Relaxed structures: R-3c GaBO3(10-14) on P42/mnm TiO2(100)

2 cells of GaBO3(10-14) on 5 of TiO2(100), with [1-210] along [010]; the film is strained by +4.5% and +0.3% in the plane and −1.8% along its normal. The learned potential PET-MAD placed the film on the substrate, for up to three pairs of terminations. DFT then relaxed up to 6 Å on each side of the interface, with the rest of the substrate held and the rest of the film rigid, and the same atoms of each slab alone.

The interface (28 B, 28 Ga, 164 O and 40 Ti atoms), relaxed in r2SCAN+rVV10:
260
Lattice="0 4.5875 0 -14.787 0 0 0 0 50.4" pbc="T T F"
O -11.831 1.715 7.13
O -8.874 1.715 7.13
O -5.917 1.715 7.13
O -2.959 1.715 7.13
O -0.002 1.715 7.13
Ti -13.312 2.211 8.105
Ti -10.354 2.211 8.105
Ti -7.397 2.211 8.105
Ti -4.44 2.211 8.105
Ti -1.482 2.211 8.105
O -14.784 3.413 8.886
O -11.827 3.413 8.886
O -8.87 3.413 8.886
O -5.912 3.413 8.886
O -2.955 3.413 8.886
O -13.307 1.005 9.473
O -10.35 1.005 9.473
O -7.393 1.005 9.473
O -4.435 1.005 9.473
O -1.478 1.005 9.473
Ti -11.839 4.555 10.347
Ti -8.882 4.555 10.347
Ti -5.924 4.555 10.347
Ti -2.967 4.555 10.347
Ti -0.01 4.555 10.347
O -13.309 3.74 11.241
O -10.352 3.74 11.241
O -7.394 3.74 11.241
O -4.437 3.74 11.241
O -1.479 3.74 11.241
O -11.829 1.45 11.755
O -8.872 1.45 11.755
O -5.914 1.45 11.755
O -2.957 1.45 11.755
O 0 1.45 11.755
Ti -13.308 2.294 12.66
Ti -10.351 2.294 12.66
Ti -7.394 2.294 12.66
Ti -4.436 2.294 12.66
Ti -1.479 2.294 12.66
O -11.83 3.192 13.558
O -8.872 3.192 13.558
O -5.915 3.192 13.558
O -2.957 3.192 13.558
O 0 3.192 13.558
O -13.308 0.898 14.056
O -10.351 0.898 14.056
O -7.394 0.898 14.056
O -4.436 0.898 14.056
O -1.479 0.898 14.056
Ti -11.83 0 14.954
Ti -8.872 0 14.954
Ti -5.915 0 14.954
Ti -2.957 0 14.954
Ti 0 0 14.954
O -13.308 3.689 15.852
O -10.351 3.689 15.852
O -7.394 3.689 15.852
O -4.436 3.689 15.852
O -1.479 3.689 15.852
O -11.83 1.396 16.349
O -8.872 1.396 16.349
O -5.915 1.396 16.349
O -2.957 1.396 16.349
O 0 1.396 16.349
Ti -13.308 2.294 17.247
Ti -10.351 2.294 17.247
Ti -7.394 2.294 17.247
Ti -4.436 2.294 17.247
Ti -1.479 2.294 17.247
O -11.83 3.192 18.145
O -8.872 3.192 18.145
O -5.915 3.192 18.145
O -2.957 3.192 18.145
O 0 3.192 18.145
O -13.308 0.898 18.643
O -10.351 0.898 18.643
O -7.394 0.898 18.643
O -4.436 0.898 18.643
O -1.479 0.898 18.643
Ti -11.83 0 19.541
Ti -8.872 0 19.541
Ti -5.915 0 19.541
Ti -2.957 0 19.541
Ti 0 0 19.541
O -13.278 3.68 20.397
O -7.416 3.721 20.445
O -4.448 3.717 20.419
O -1.473 3.686 20.388
O -10.36 3.701 20.471
O -5.915 1.437 20.944
O -2.955 1.41 20.935
O -14.776 1.345 20.998
O -11.803 1.411 20.983
O -8.922 1.414 20.993
Ti -13.287 2.292 21.84
Ti -1.541 2.283 21.757
Ti -7.332 2.245 21.85
Ti -10.357 2.267 21.866
Ti -4.452 2.364 21.943
O -14.753 3.327 22.527
O -2.955 3.324 22.623
O -5.933 3.24 22.761
O -11.874 3.28 22.781
O -8.88 3.251 22.756
O -7.421 0.983 23.239
O -4.396 1.008 23.24
O -13.239 1.082 23.328
O -1.517 1.193 23.33
O -10.396 1.006 23.439
Ti -0.067 0.016 23.808
Ti -8.927 4.462 24.076
Ti -5.864 0.111 24.212
Ti -11.895 4.521 24.245
Ti -2.881 4.564 24.16
O -1.4 3.724 24.685
O -10.406 3.604 25.011
O -4.308 3.683 24.992
O -13.662 3.961 25.086
O -7.404 4.083 25.118
O -5.555 1.222 25.632
O -11.791 0.659 26.169
O -2.744 0.671 26.175
O -0.753 2.039 26.357
O -8.226 2.172 26.387
B -2.019 1.743 26.705
B -5.942 1.704 26.822
B -12.719 1.303 26.945
Ga -14.363 3.458 26.868
Ga -3.931 3.867 26.911
O -9.199 0.132 27.035
O -12.646 2.669 26.998
Ga -10.885 3.748 27.018
Ga -7.478 3.823 27.048
B -9.155 1.514 27.057
O -5.684 3.032 27.118
O -2.764 2.509 27.628
O -13.7 0.637 27.653
O -6.48 0.864 27.777
O -10.13 2.179 27.796
O -4.009 0.029 28.714
O -0.186 3.097 28.753
O -11.335 4.469 28.814
O -7.661 3.166 28.89
O -1.216 0.594 29.338
B -1.167 3.802 29.44
Ga -14.119 1.48 29.511
Ga -3.049 1.596 29.495
B -4.871 3.88 29.538
O -8.604 0.641 29.595
Ga -10.436 1.516 29.586
Ga -6.725 1.557 29.56
O -12.29 2.411 29.578
O -4.832 2.508 29.563
B -12.272 3.787 29.563
B -8.589 3.854 29.625
O -2.074 3.139 30.264
O -13.2 4.499 30.314
O -5.78 4.551 30.33
O -9.517 3.142 30.36
O -10.724 0.844 31.359
O -3.331 0.844 31.359
O -14.417 2.218 31.36
O -7.024 2.218 31.36
O -7.947 0.146 32.131
O -0.554 0.146 32.131
B -11.643 1.538 32.131
B -7.944 1.521 32.13
B -4.25 1.538 32.131
B -0.55 1.521 32.13
O -11.634 2.913 32.137
O -4.24 2.913 32.137
Ga -13.488 3.823 32.133
Ga -9.791 3.822 32.133
Ga -6.094 3.823 32.133
Ga -2.398 3.822 32.133
O -12.566 0.846 32.903
O -5.172 0.846 32.903
O -8.861 2.211 32.906
O -1.467 2.211 32.906
O -13.809 3.138 33.949
O -6.416 3.138 33.949
O -10.108 4.512 33.949
O -2.715 4.512 33.949
O -14.719 0.62 34.727
O -7.325 0.62 34.727
Ga -12.876 1.528 34.723
Ga -9.179 1.529 34.722
Ga -5.482 1.528 34.723
Ga -1.785 1.529 34.722
O -11.032 2.439 34.72
O -3.638 2.439 34.72
B -14.728 3.832 34.721
B -11.028 3.814 34.719
B -7.335 3.832 34.721
B -3.635 3.814 34.719
O -8.257 3.139 35.492
O -0.864 3.139 35.492
O -11.945 4.505 35.495
O -4.552 4.505 35.495
O -9.5 0.844 36.538
O -2.107 0.844 36.538
O -13.193 2.218 36.538
O -5.8 2.218 36.538
O -14.117 0.146 37.31
O -6.723 0.146 37.31
B -14.113 1.521 37.308
B -10.419 1.538 37.31
B -6.72 1.521 37.308
B -3.026 1.538 37.31
O -10.41 2.913 37.316
O -3.016 2.913 37.316
Ga -12.264 3.823 37.312
Ga -8.567 3.822 37.312
Ga -4.87 3.823 37.312
Ga -1.174 3.822 37.312
O -11.342 0.846 38.081
O -3.948 0.846 38.081
O -7.636 2.211 38.084
O -0.243 2.211 38.084
O -12.556 3.135 39.126
O -5.163 3.135 39.126
O -8.859 4.51 39.126
O -1.466 4.51 39.126
O -13.476 0.611 39.936
O -6.082 0.611 39.936
Ga -7.946 1.498 39.924
Ga -0.553 1.498 39.924
Ga -11.644 1.56 39.925
Ga -4.25 1.56 39.925
O -9.779 2.446 39.936
O -2.385 2.446 39.936
B -13.486 3.827 39.877
B -9.789 3.818 39.878
B -6.093 3.827 39.877
B -2.395 3.818 39.878
O -14.428 3.116 40.596
O -7.035 3.116 40.596
O -10.732 4.529 40.595
O -3.339 4.529 40.595
O -8.229 0.773 41.796
O -0.835 0.773 41.796
O -11.925 2.288 41.799
O -4.532 2.288 41.799
Ga -14.766 3.7 42.389
Ga -7.373 3.7 42.389
Ga -11.069 3.949 42.389
Ga -3.676 3.949 42.389
O -12.865 0.23 42.642
O -5.471 0.23 42.642
B -9.207 1.439 42.606
B -1.814 1.439 42.606
B -12.906 1.622 42.607
B -5.512 1.622 42.607
O -9.167 2.83 42.643
O -1.773 2.83 42.643
O -10.149 0.721 43.254
O -2.755 0.721 43.254
O -13.847 2.339 43.255
O -6.454 2.339 43.255

The strained slab of R-3c GaBO3(10-14) alone (28 B, 28 Ga and 84 O atoms), relaxed in r2SCAN+rVV10:
140
Lattice="0 4.5875 0 -14.787 0 0 0 0 30.24" pbc="T T F"
O -11.907 0.746 6.602
O -4.511 0.748 6.602
O -8.21 2.341 6.602
O -0.817 2.34 6.602
O -9.2 0.234 7.215
O -1.804 0.234 7.214
B -12.854 1.456 7.246
B -5.458 1.458 7.246
B -9.156 1.628 7.245
B -1.763 1.628 7.245
O -12.896 2.851 7.216
O -5.501 2.852 7.215
Ga -14.715 3.724 7.458
Ga -7.321 3.725 7.459
Ga -11.017 3.947 7.455
Ga -3.623 3.949 7.457
O -13.83 0.789 8.058
O -6.435 0.79 8.057
O -10.133 2.294 8.056
O -2.74 2.296 8.056
O -11.329 4.538 9.249
O -7.633 3.134 9.253
O -0.241 3.134 9.252
O -3.935 4.54 9.25
O -8.586 0.628 9.918
O -1.193 0.631 9.914
Ga -14.116 1.515 9.918
Ga -6.723 1.514 9.919
Ga -10.42 1.571 9.919
Ga -3.028 1.573 9.919
O -12.282 2.459 9.914
O -4.89 2.46 9.918
B -12.274 3.831 9.969
B -8.578 3.842 9.971
B -4.88 3.833 9.97
B -1.185 3.845 9.97
O -9.506 3.146 10.723
O -2.113 3.148 10.721
O -13.202 4.526 10.722
O -5.81 4.525 10.722
O -10.732 0.858 11.758
O -3.338 0.858 11.758
O -14.425 2.232 11.758
O -7.031 2.232 11.758
O -7.954 0.159 12.529
O -0.561 0.159 12.529
B -7.951 1.534 12.528
B -0.557 1.534 12.528
B -11.651 1.551 12.53
B -4.257 1.551 12.53
O -11.641 2.927 12.536
O -4.248 2.927 12.536
Ga -13.495 3.836 12.531
Ga -9.799 3.836 12.532
Ga -6.101 3.836 12.531
Ga -2.405 3.836 12.532
O -12.573 0.859 13.301
O -5.18 0.859 13.301
O -8.868 2.225 13.304
O -1.474 2.225 13.304
O -13.817 3.152 14.347
O -6.423 3.152 14.347
O -10.116 4.525 14.348
O -2.722 4.525 14.348
O -14.726 0.633 15.125
O -7.332 0.633 15.125
Ga -12.883 1.542 15.121
Ga -9.186 1.542 15.121
Ga -5.49 1.542 15.121
Ga -1.793 1.542 15.121
O -11.039 2.453 15.119
O -3.646 2.453 15.119
B -14.736 3.845 15.119
B -11.036 3.828 15.117
B -7.342 3.845 15.119
B -3.642 3.828 15.117
O -8.265 3.153 15.89
O -0.871 3.153 15.89
O -11.953 4.519 15.894
O -4.559 4.519 15.894
O -9.508 0.858 16.936
O -2.114 0.858 16.936
O -13.201 2.232 16.937
O -5.807 2.232 16.937
O -14.124 0.159 17.708
O -6.731 0.159 17.708
B -14.12 1.534 17.707
B -6.727 1.534 17.707
B -10.427 1.551 17.708
B -3.033 1.551 17.708
O -10.417 2.927 17.714
O -3.024 2.927 17.714
Ga -12.271 3.836 17.71
Ga -8.575 3.836 17.71
Ga -4.878 3.836 17.71
Ga -1.181 3.836 17.71
O -11.349 0.859 18.48
O -3.956 0.859 18.48
O -7.644 2.225 18.483
O -0.25 2.225 18.483
O -12.564 3.148 19.524
O -5.17 3.148 19.524
O -8.867 4.524 19.524
O -1.473 4.524 19.524
O -13.483 0.624 20.334
O -6.09 0.624 20.334
Ga -7.954 1.512 20.322
Ga -0.56 1.512 20.322
Ga -11.651 1.573 20.323
Ga -4.258 1.573 20.323
O -9.786 2.46 20.334
O -2.393 2.46 20.334
B -13.494 3.84 20.275
B -9.796 3.832 20.276
B -6.1 3.84 20.275
B -2.402 3.832 20.276
O -14.435 3.13 20.995
O -7.042 3.13 20.995
O -10.74 4.543 20.994
O -3.346 4.543 20.994
O -8.236 0.787 22.195
O -0.843 0.787 22.195
O -11.933 2.301 22.197
O -4.539 2.301 22.197
Ga -14.774 3.714 22.788
Ga -7.38 3.714 22.788
Ga -11.077 3.962 22.787
Ga -3.683 3.962 22.787
O -12.872 0.244 23.041
O -5.479 0.244 23.041
B -9.215 1.453 23.005
B -1.821 1.453 23.005
B -12.913 1.635 23.005
B -5.52 1.635 23.005
O -9.174 2.844 23.042
O -1.781 2.844 23.042
O -10.156 0.734 23.652
O -2.763 0.734 23.652
O -13.854 2.352 23.654
O -6.461 2.352 23.654
